Relaxed structures from a DFT study of the reaction HfCl4 → HfCl3* + Cl* (dissociative adsorption) on bare rutile TiO2(110)

They can include metastable forms and reference structures, such as a clean host or a free molecule. Learned potentials proposed many of the starting structures, and made any amorphous part.

A slab (Cl4H12HfO78Ti36), relaxed in r2SCAN+rVV10 with the first 54 atoms held:
131
Lattice="10.9719 0 0 3.3121 10.4601 0 0 0 30" pbc="T T F"
H 0.693 0.504 6
H 3.074 2.247 6
H 5.455 3.991 6
H 7.835 5.734 6
H 10.216 7.477 6
H 12.597 9.221 6
H 6.201 1.511 6.433
O 2.484 1.582 6.391
O 4.865 3.325 6.391
H 8.581 3.255 6.433
H 10.962 4.998 6.433
O 7.245 5.068 6.391
H 2.371 6.741 6.433
O 9.626 6.812 6.391
H 4.751 8.485 6.433
O 12.007 8.555 6.391
H 7.132 10.228 6.433
O 3.415 10.299 6.391
O 6.676 0.872 7.001
O 9.057 2.615 7.001
O 11.438 4.358 7.001
O 2.846 6.102 7.001
O 5.227 7.845 7.001
O 7.608 9.588 7.001
Ti 0 0 8.27
Ti 5.486 0 8.27
O 9.032 0.152 8.27
O 4.321 1.591 8.27
Ti 2.381 1.743 8.27
Ti 7.867 1.743 8.27
O 11.413 1.895 8.27
O 6.701 3.335 8.27
Ti 4.761 3.487 8.27
Ti 10.247 3.487 8.27
O 2.821 3.639 8.27
O 9.082 5.078 8.27
Ti 1.656 5.23 8.27
Ti 7.142 5.23 8.27
O 5.202 5.382 8.27
O 11.463 6.821 8.27
Ti 4.037 6.973 8.27
Ti 9.523 6.973 8.27
O 7.583 7.125 8.27
O 2.871 8.565 8.27
Ti 6.417 8.717 8.27
Ti 11.903 8.717 8.27
O 9.963 8.869 8.27
O 5.252 10.308 8.27
O 6.676 0.872 9.538
O 9.057 2.615 9.538
O 11.438 4.358 9.538
O 2.846 6.102 9.538
O 5.227 7.845 9.538
O 7.608 9.588 9.538
O 0.028 0.008 10.295
O 2.415 1.749 10.321
O 4.761 3.467 10.321
O 7.142 5.217 10.296
O 9.54 6.974 10.297
O 11.913 8.712 10.297
Ti 8.31 6.097 11.435
Ti 13.126 9.617 11.435
Ti 1.277 0.891 11.494
O 11.015 2.454 11.549
Ti 5.928 4.289 11.493
Ti 11.437 4.329 11.549
O 9.508 4.521 11.521
O 4.8 5.938 11.548
Ti 2.889 6.097 11.548
O 11.876 6.266 11.535
Ti 10.743 7.822 11.474
O 3.284 7.998 11.521
O 8.647 0.709 11.555
O 4.747 1.022 11.586
Ti 3.597 2.598 11.631
O 7.123 2.768 11.559
O 2.419 4.2 11.557
O 7.178 7.668 11.556
O 9.569 9.418 11.554
O 5.676 9.743 11.559
Ti 6.696 0.846 11.687
Ti 9.063 2.624 11.699
Ti 5.228 7.849 11.699
Ti 7.631 9.577 11.687
O 7.195 5.216 12.82
O 9.522 6.975 12.836
O 11.915 8.727 12.836
O 3.324 10.414 12.819
O 2.383 1.722 12.868
O 4.795 3.488 12.868
O 6.711 0.855 13.541
O 9.065 2.653 13.543
O 11.397 4.367 13.482
O 2.862 6.151 13.482
O 5.198 7.857 13.543
O 7.623 9.56 13.541
Ti 7.157 5.222 14.607
Ti 12.596 5.288 14.564
Ti 9.52 6.976 14.632
Ti 11.913 8.729 14.632
Ti 3.329 10.453 14.608
Ti 2.376 1.752 14.843
O 11.378 1.844 14.795
Ti 4.771 3.506 14.842
O 2.838 3.628 14.779
O 5.273 5.408 14.795
O 11.464 6.833 14.844
O 9.069 0.113 14.943
O 4.303 1.628 14.922
O 6.714 3.385 14.935
O 7.62 7.088 14.942
O 5.212 10.32 14.936
Ti 5.497 -0.001 15.017
Ti 7.868 1.731 15.014
Ti 10.238 3.467 15.019
O 9.103 5.125 14.976
Ti 4.07 6.988 15.019
O 2.832 8.567 14.977
Ti 6.441 8.723 15.015
O 10.012 8.815 14.996
O 11.614 4.314 16.041
O 2.846 5.929 16.041
O 6.681 0.886 16.076
O 9.097 2.612 16.084
O 5.23 7.814 16.084
O 7.605 9.597 16.077
Cl 2.067 1.953 17.239
Cl 4.667 3.857 17.239
Hf 2.127 4.599 17.463
Cl 11.747 6.436 18.174
Cl 2.49 4.105 19.735

A slab (Cl4H12HfO78Ti36), relaxed in r2SCAN+rVV10 with the first 54 atoms held:
131
Lattice="10.9719 0 0 3.3121 10.4601 0 0 0 30" pbc="T T F"
H 0.693 0.504 6
H 3.074 2.247 6
H 5.455 3.991 6
H 7.835 5.734 6
H 10.216 7.477 6
H 12.597 9.221 6
H 6.201 1.511 6.433
O 2.484 1.582 6.391
O 4.865 3.325 6.391
H 8.581 3.255 6.433
H 10.962 4.998 6.433
O 7.245 5.068 6.391
H 2.371 6.741 6.433
O 9.626 6.812 6.391
H 4.751 8.485 6.433
O 12.007 8.555 6.391
H 7.132 10.228 6.433
O 3.415 10.299 6.391
O 6.676 0.872 7.001
O 9.057 2.615 7.001
O 11.438 4.358 7.001
O 2.846 6.102 7.001
O 5.227 7.845 7.001
O 7.608 9.588 7.001
Ti 0 0 8.27
Ti 5.486 0 8.27
O 9.032 0.152 8.27
O 4.321 1.591 8.27
Ti 2.381 1.743 8.27
Ti 7.867 1.743 8.27
O 11.413 1.895 8.27
O 6.701 3.335 8.27
Ti 4.761 3.487 8.27
Ti 10.247 3.487 8.27
O 2.821 3.639 8.27
O 9.082 5.078 8.27
Ti 1.656 5.23 8.27
Ti 7.142 5.23 8.27
O 5.202 5.382 8.27
O 11.463 6.821 8.27
Ti 4.037 6.973 8.27
Ti 9.523 6.973 8.27
O 7.583 7.125 8.27
O 2.871 8.565 8.27
Ti 6.417 8.717 8.27
Ti 11.903 8.717 8.27
O 9.963 8.869 8.27
O 5.252 10.308 8.27
O 6.676 0.872 9.538
O 9.057 2.615 9.538
O 11.438 4.358 9.538
O 2.846 6.102 9.538
O 5.227 7.845 9.538
O 7.608 9.588 9.538
O 2.4 1.723 10.299
O 4.799 3.485 10.304
O 7.16 5.223 10.322
O 9.528 6.949 10.305
O 11.932 8.704 10.299
O 3.338 10.44 10.313
Ti 3.622 2.609 11.425
Ti 10.721 7.806 11.425
O 8.641 0.686 11.524
Ti 1.225 0.846 11.482
O 11.032 2.436 11.524
O 2.429 4.182 11.526
Ti 6.022 4.361 11.548
Ti 8.326 6.049 11.547
O 9.574 9.414 11.528
Ti 13.125 9.56 11.482
Ti 6.695 0.844 11.607
O 4.747 1.028 11.552
Ti 9.086 2.586 11.646
O 7.119 2.762 11.557
Ti 11.468 4.34 11.604
O 9.512 4.515 11.557
O 4.806 5.93 11.564
O 11.882 6.253 11.55
O 7.191 7.676 11.564
O 3.291 7.997 11.57
O 5.676 9.744 11.57
Ti 2.874 6.08 11.689
Ti 5.252 7.821 11.695
Ti 7.63 9.564 11.69
O 2.406 1.734 12.837
O 4.741 3.488 12.831
O 9.542 7.003 12.831
O 11.918 8.7 12.838
O 7.16 5.219 12.875
O 3.33 10.449 12.862
O 6.707 0.832 13.499
O 9.097 2.568 13.479
O 11.479 4.328 13.496
O 2.854 6.073 13.541
O 5.242 7.835 13.545
O 7.642 9.579 13.54
Ti 2.412 1.719 14.629
Ti 4.767 3.49 14.624
Ti 9.53 6.979 14.624
Ti 11.929 8.689 14.63
Ti 0.01 0 14.676
Ti 7.822 1.665 14.845
O 6.675 3.309 14.812
Ti 10.348 3.514 14.836
O 9.127 5.103 14.806
O 9.069 0.109 14.919
O 4.316 1.615 14.943
O 11.453 1.857 14.91
Ti 7.197 5.169 14.884
O 11.452 6.842 14.949
O 2.855 3.578 14.965
Ti 1.697 5.233 15.015
O 5.248 5.319 14.958
Ti 4.066 6.964 15.025
O 7.641 7.072 14.956
O 2.859 8.591 14.97
Ti 6.429 8.695 15.024
O 10.022 8.827 14.964
O 5.242 10.336 14.972
Ti 8.795 10.43 15.015
O 6.723 0.89 16.032
O 9.026 2.674 16.031
O 11.415 4.324 16.029
O 2.865 6.084 16.086
O 5.252 7.822 16.088
O 7.63 9.573 16.085
Cl 7.416 4.894 17.307
Cl 10.404 0.882 18.019
Hf 8.981 2.797 18.024
Cl 10.292 4.273 19.229
Cl 7.209 1.979 19.261

A slab (Cl4H12HfO78Ti36), relaxed in r2SCAN+rVV10 with the first 54 atoms held:
131
Lattice="10.9719 0 0 3.3121 10.4601 0 0 0 30" pbc="T T F"
H 0.693 0.504 6
H 3.074 2.247 6
H 5.455 3.991 6
H 7.835 5.734 6
H 10.216 7.477 6
H 12.597 9.221 6
H 6.201 1.511 6.433
O 2.484 1.582 6.391
O 4.865 3.325 6.391
H 8.581 3.255 6.433
H 10.962 4.998 6.433
O 7.245 5.068 6.391
H 2.371 6.741 6.433
O 9.626 6.812 6.391
H 4.751 8.485 6.433
O 12.007 8.555 6.391
H 7.132 10.228 6.433
O 3.415 10.298 6.391
O 6.676 0.872 7.001
O 9.057 2.615 7.001
O 11.438 4.358 7.001
O 2.846 6.102 7.001
O 5.227 7.845 7.001
O 7.608 9.588 7.001
Ti 0 0 8.27
Ti 5.486 0 8.27
O 9.032 0.152 8.27
O 4.321 1.591 8.27
Ti 2.381 1.743 8.27
Ti 7.867 1.743 8.27
O 11.413 1.895 8.27
O 6.701 3.335 8.27
Ti 4.761 3.487 8.27
Ti 10.247 3.487 8.27
O 2.822 3.639 8.27
O 9.082 5.078 8.27
Ti 1.656 5.23 8.27
Ti 7.142 5.23 8.27
O 5.202 5.382 8.27
O 11.463 6.821 8.27
Ti 4.037 6.973 8.27
Ti 9.523 6.973 8.27
O 7.583 7.125 8.27
O 2.871 8.565 8.27
Ti 6.417 8.717 8.27
Ti 11.903 8.717 8.27
O 9.964 8.869 8.27
O 5.252 10.308 8.27
O 6.676 0.872 9.538
O 9.057 2.615 9.538
O 11.438 4.358 9.538
O 2.846 6.102 9.538
O 5.227 7.845 9.538
O 7.608 9.588 9.538
O 0.027 0.01 10.296
O 2.413 1.751 10.321
O 4.759 3.469 10.322
O 7.141 5.219 10.296
O 9.539 6.975 10.297
O 11.912 8.713 10.298
Ti 8.303 6.105 11.434
Ti 13.12 9.625 11.434
Ti 1.27 0.901 11.494
O 11.014 2.455 11.549
Ti 5.917 4.302 11.495
Ti 11.428 4.34 11.549
O 9.507 4.523 11.521
O 4.799 5.939 11.55
Ti 2.871 6.107 11.549
O 11.877 6.267 11.536
Ti 10.726 7.844 11.476
O 3.282 8.001 11.521
O 8.645 0.711 11.556
O 4.744 1.024 11.586
Ti 3.588 2.611 11.63
O 7.122 2.77 11.56
O 2.418 4.202 11.558
O 7.177 7.671 11.556
O 9.568 9.42 11.553
O 5.673 9.744 11.56
Ti 6.688 0.86 11.688
Ti 9.059 2.627 11.699
Ti 5.223 7.848 11.699
Ti 7.617 9.588 11.688
O 7.195 5.217 12.82
O 9.522 6.978 12.837
O 11.913 8.728 12.837
O 3.322 10.415 12.82
O 2.381 1.724 12.869
O 4.793 3.49 12.868
O 6.709 0.856 13.54
O 9.064 2.655 13.543
O 11.396 4.366 13.482
O 2.862 6.152 13.483
O 5.197 7.857 13.544
O 7.622 9.56 13.54
Ti 7.16 5.221 14.608
Ti 12.594 5.287 14.564
Ti 9.52 6.978 14.632
Ti 11.913 8.729 14.632
Ti 3.327 10.453 14.608
Ti 2.375 1.75 14.842
O 11.377 1.844 14.796
Ti 4.768 3.511 14.845
O 2.838 3.629 14.779
O 5.272 5.408 14.796
O 11.463 6.833 14.843
O 9.068 0.114 14.942
O 4.302 1.628 14.923
O 6.712 3.385 14.935
O 7.619 7.087 14.942
O 5.212 10.321 14.936
Ti 5.494 0.001 15.018
Ti 7.866 1.732 15.014
Ti 10.237 3.466 15.018
O 9.102 5.125 14.976
Ti 4.069 6.987 15.019
O 2.831 8.568 14.977
Ti 6.439 8.721 15.015
O 10.011 8.816 14.995
O 11.614 4.314 16.039
O 2.845 5.929 16.042
O 6.68 0.886 16.077
O 9.096 2.612 16.085
O 5.229 7.815 16.085
O 7.604 9.597 16.077
Cl 2.064 1.957 17.241
Cl 4.667 3.858 17.24
Hf 2.126 4.599 17.464
Cl 11.737 6.433 18.172
Cl 2.494 4.113 19.737

A slab (Cl4H12HfO78Ti36), relaxed in r2SCAN+rVV10 with the first 54 atoms held:
131
Lattice="10.9719 0 0 3.3121 10.4601 0 0 0 30" pbc="T T F"
H 0.693 0.504 6
H 3.074 2.247 6
H 5.455 3.991 6
H 7.835 5.734 6
H 10.216 7.477 6
H 12.597 9.221 6
H 6.201 1.511 6.433
O 2.484 1.582 6.391
O 4.865 3.325 6.391
H 8.581 3.255 6.433
H 10.962 4.998 6.433
O 7.245 5.068 6.391
H 2.371 6.741 6.433
O 9.626 6.812 6.391
H 4.751 8.485 6.433
O 12.007 8.555 6.391
H 7.132 10.228 6.433
O 3.415 10.299 6.391
O 6.676 0.872 7.001
O 9.057 2.615 7.001
O 11.438 4.358 7.001
O 2.846 6.102 7.001
O 5.227 7.845 7.001
O 7.608 9.588 7.001
Ti 0 0 8.27
Ti 5.486 0 8.27
O 9.032 0.152 8.27
O 4.321 1.591 8.27
Ti 2.381 1.743 8.27
Ti 7.867 1.743 8.27
O 11.413 1.895 8.27
O 6.701 3.335 8.27
Ti 4.761 3.487 8.27
Ti 10.247 3.487 8.27
O 2.821 3.639 8.27
O 9.082 5.078 8.27
Ti 1.656 5.23 8.27
Ti 7.142 5.23 8.27
O 5.202 5.382 8.27
O 11.463 6.821 8.27
Ti 4.037 6.973 8.27
Ti 9.523 6.973 8.27
O 7.583 7.125 8.27
O 2.871 8.565 8.27
Ti 6.417 8.717 8.27
Ti 11.903 8.717 8.27
O 9.963 8.869 8.27
O 5.252 10.308 8.27
O 6.676 0.872 9.538
O 9.057 2.615 9.538
O 11.438 4.358 9.538
O 2.846 6.102 9.538
O 5.227 7.845 9.538
O 7.608 9.588 9.538
O 2.383 1.723 10.29
O 4.793 3.489 10.289
O 7.156 5.22 10.302
O 9.54 6.964 10.296
O 11.937 8.713 10.31
O 3.324 10.44 10.321
Ti 3.596 2.643 11.385
Ti 10.726 7.819 11.422
O 8.637 0.703 11.534
Ti 1.198 0.822 11.484
Ti 6.669 0.859 11.537
O 4.754 1.031 11.526
O 11.016 2.441 11.538
Ti 9.102 2.605 11.537
O 2.42 4.183 11.541
O 9.507 4.5 11.537
O 9.571 9.423 11.537
O 7.124 2.76 11.554
Ti 6.036 4.395 11.581
O 4.799 5.935 11.557
Ti 8.29 6.065 11.551
O 11.882 6.253 11.564
O 7.198 7.692 11.557
O 3.295 7.999 11.58
Ti 13.101 9.568 11.565
O 5.677 9.747 11.568
Ti 11.446 4.356 11.689
Ti 2.863 6.093 11.674
Ti 5.244 7.825 11.679
Ti 7.626 9.583 11.691
O 2.427 1.736 12.816
O 4.749 3.475 12.818
O 7.158 5.233 12.832
O 9.548 6.95 12.815
O 0.014 0.002 12.877
O 11.913 8.717 12.872
O 6.667 0.851 13.488
O 9.096 2.622 13.484
O 11.428 4.334 13.544
O 2.852 6.067 13.534
O 5.264 7.842 13.534
O 7.644 9.619 13.547
Ti 7.795 1.861 14.541
Ti 2.416 1.732 14.593
Ti 4.753 3.505 14.602
Ti 9.539 6.937 14.595
Ti 11.901 8.673 14.73
O 11.488 1.89 14.842
O 6.685 3.346 14.842
O 9.96 8.81 14.841
Ti 3.364 10.436 14.752
O 2.862 3.592 14.944
O 9.079 5.075 14.928
O 5.217 5.327 14.929
O 11.434 6.815 14.909
O 7.642 7.099 14.93
O 2.87 8.585 14.887
O 5.282 10.344 14.915
O 9.061 0.13 14.959
O 4.35 1.632 14.962
Ti 10.313 3.479 15.006
Ti 1.693 5.226 15.006
Ti 4.048 6.965 14.994
Ti 6.42 8.697 15.001
Ti 8.791 10.422 15.015
Ti 7.16 5.264 15.146
O 6.855 0.85 16.063
O 9.038 2.448 16.054
O 11.445 4.324 16.082
O 2.85 6.105 16.069
O 5.246 7.839 16.063
O 7.649 9.581 16.082
Hf 8.583 0.778 17.133
Cl 11.018 0.259 17.311
Cl 7.145 5.146 17.349
Cl 11.659 8.767 17.314
Cl 8.028 1.544 19.247

A slab (Cl4H12HfO78Ti36), relaxed in r2SCAN+rVV10 with the first 54 atoms held:
131
Lattice="10.9719 0 0 3.3121 10.4601 0 0 0 30" pbc="T T F"
H 0.693 0.504 6
H 3.074 2.247 6
H 5.455 3.991 6
H 7.835 5.734 6
H 10.216 7.477 6
H 12.597 9.221 6
H 6.201 1.511 6.433
O 2.484 1.582 6.391
O 4.865 3.325 6.391
H 8.581 3.255 6.433
H 10.962 4.998 6.433
O 7.245 5.068 6.391
H 2.371 6.741 6.433
O 9.626 6.812 6.391
H 4.751 8.485 6.433
O 12.007 8.555 6.391
H 7.132 10.228 6.433
O 3.415 10.298 6.391
O 6.676 0.872 7.001
O 9.057 2.615 7.001
O 11.438 4.358 7.001
O 2.846 6.102 7.001
O 5.227 7.845 7.001
O 7.608 9.588 7.001
Ti 0 0 8.27
Ti 5.486 0 8.27
O 9.032 0.152 8.27
O 4.321 1.591 8.27
Ti 2.381 1.743 8.27
Ti 7.867 1.743 8.27
O 11.413 1.895 8.27
O 6.701 3.335 8.27
Ti 4.761 3.487 8.27
Ti 10.247 3.487 8.27
O 2.822 3.639 8.27
O 9.082 5.078 8.27
Ti 1.656 5.23 8.27
Ti 7.142 5.23 8.27
O 5.202 5.382 8.27
O 11.463 6.821 8.27
Ti 4.037 6.973 8.27
Ti 9.523 6.973 8.27
O 7.583 7.125 8.27
O 2.871 8.565 8.27
Ti 6.417 8.717 8.27
Ti 11.903 8.717 8.27
O 9.964 8.869 8.27
O 5.252 10.308 8.27
O 6.676 0.872 9.538
O 9.057 2.615 9.538
O 11.438 4.358 9.538
O 2.846 6.102 9.538
O 5.227 7.845 9.538
O 7.608 9.588 9.538
O 2.392 1.72 10.311
O 4.783 3.477 10.297
O 7.165 5.224 10.303
O 9.527 6.954 10.29
O 11.939 8.718 10.29
O 3.344 10.452 10.321
Ti 3.61 2.605 11.423
Ti 10.696 7.842 11.384
O 8.643 0.701 11.537
O 11.019 2.443 11.534
Ti 9.057 2.575 11.537
O 7.137 2.76 11.538
O 2.423 4.186 11.536
Ti 11.459 4.371 11.537
O 11.879 6.245 11.526
O 9.577 9.423 11.54
Ti 13.157 9.577 11.486
Ti 1.219 0.878 11.564
O 4.748 1.026 11.565
Ti 6.011 4.404 11.551
O 9.514 4.508 11.555
O 4.791 5.926 11.556
Ti 8.287 6.045 11.582
O 7.188 7.683 11.557
O 3.29 7.997 11.568
O 5.676 9.74 11.581
Ti 6.685 0.869 11.689
Ti 2.857 6.084 11.691
Ti 5.248 7.837 11.679
Ti 7.619 9.574 11.673
O 4.791 3.464 12.816
O 7.149 5.225 12.832
O 9.552 6.99 12.819
O 11.91 8.679 12.817
O 2.391 1.743 12.872
O 3.32 10.455 12.877
O 6.714 0.879 13.544
O 9.051 2.586 13.485
O 11.473 4.367 13.487
O 2.818 6.082 13.546
O 5.23 7.815 13.533
O 7.651 9.579 13.534
Ti 10.169 3.597 14.541
Ti 4.807 3.467 14.596
Ti 9.521 6.994 14.602
Ti 11.916 8.686 14.593
Ti 2.436 1.74 14.73
O 9.028 0.086 14.843
O 2.892 3.632 14.841
O 9.09 5.104 14.842
Ti 3.333 10.409 14.752
O 4.349 1.623 14.91
O 6.719 3.343 14.928
O 5.223 5.324 14.93
O 7.644 7.102 14.928
O 2.842 8.554 14.915
O 10.01 8.822 14.944
O 5.247 10.323 14.887
Ti 7.868 1.685 15.006
O 11.438 1.868 14.961
Ti 1.708 5.231 15.015
O 11.429 6.812 14.96
Ti 4.069 6.972 15.001
Ti 6.435 8.71 14.994
Ti 8.803 10.432 15.005
Ti 7.118 5.231 15.145
O 6.72 0.86 16.082
O 9.235 2.589 16.054
O 11.417 4.188 16.063
O 2.853 6.066 16.082
O 5.24 7.832 16.063
O 7.617 9.592 16.069
Hf 10.965 2.519 17.133
Cl 10.724 0.04 17.312
Cl 2.42 1.999 17.316
Cl 7.235 5.209 17.348
Cl 10.4 3.279 19.246
